Relaxed structures: MgTlH3

Superlattices of MgTlH3 and MgInH3 were built with (001) interfaces. Each has n planes of Tl and then n of In, and n was varied. Indices refer to the conventional cell of the ordered crystal (Pm-3m). Each stands free: its atoms and lattice relaxed, so the two kinds of layer share one in-plane lattice. The two pure crystals are given unstrained, in the same structure.

Mg2TlInH6 (P4/mmm), 2 + 2 superlattice, relaxed in PBE (VASP):
{"group": "P4/mmm", "cell": {"a": 4.017, "c": 16.094}, "sites": [["H", "2e", 0, 0.5, 0.5], ["H", "2f", 0, 0.5, 0], ["H", "2h", 0.5, 0.5, 0.1237], ["H", "2h", 0.5, 0.5, 0.3738], ["H", "4i", 0, 0.5, 0.2469], ["In", "2g", 0, 0, 0.1234], ["Mg", "1c", 0.5, 0.5, 0], ["Mg", "1d", 0.5, 0.5, 0.5], ["Mg", "2h", 0.5, 0.5, 0.2475], ["Tl", "2g", 0, 0, 0.3736]]}

MgInH3 (Pm-3m), relaxed in PBE (VASP):
{"group": "Pm-3m", "cell": {"a": 3.984}, "sites": [["H", "3c", 0, 0.5, 0.5], ["In", "1a", 0, 0, 0], ["Mg", "1b", 0.5, 0.5, 0.5]]}
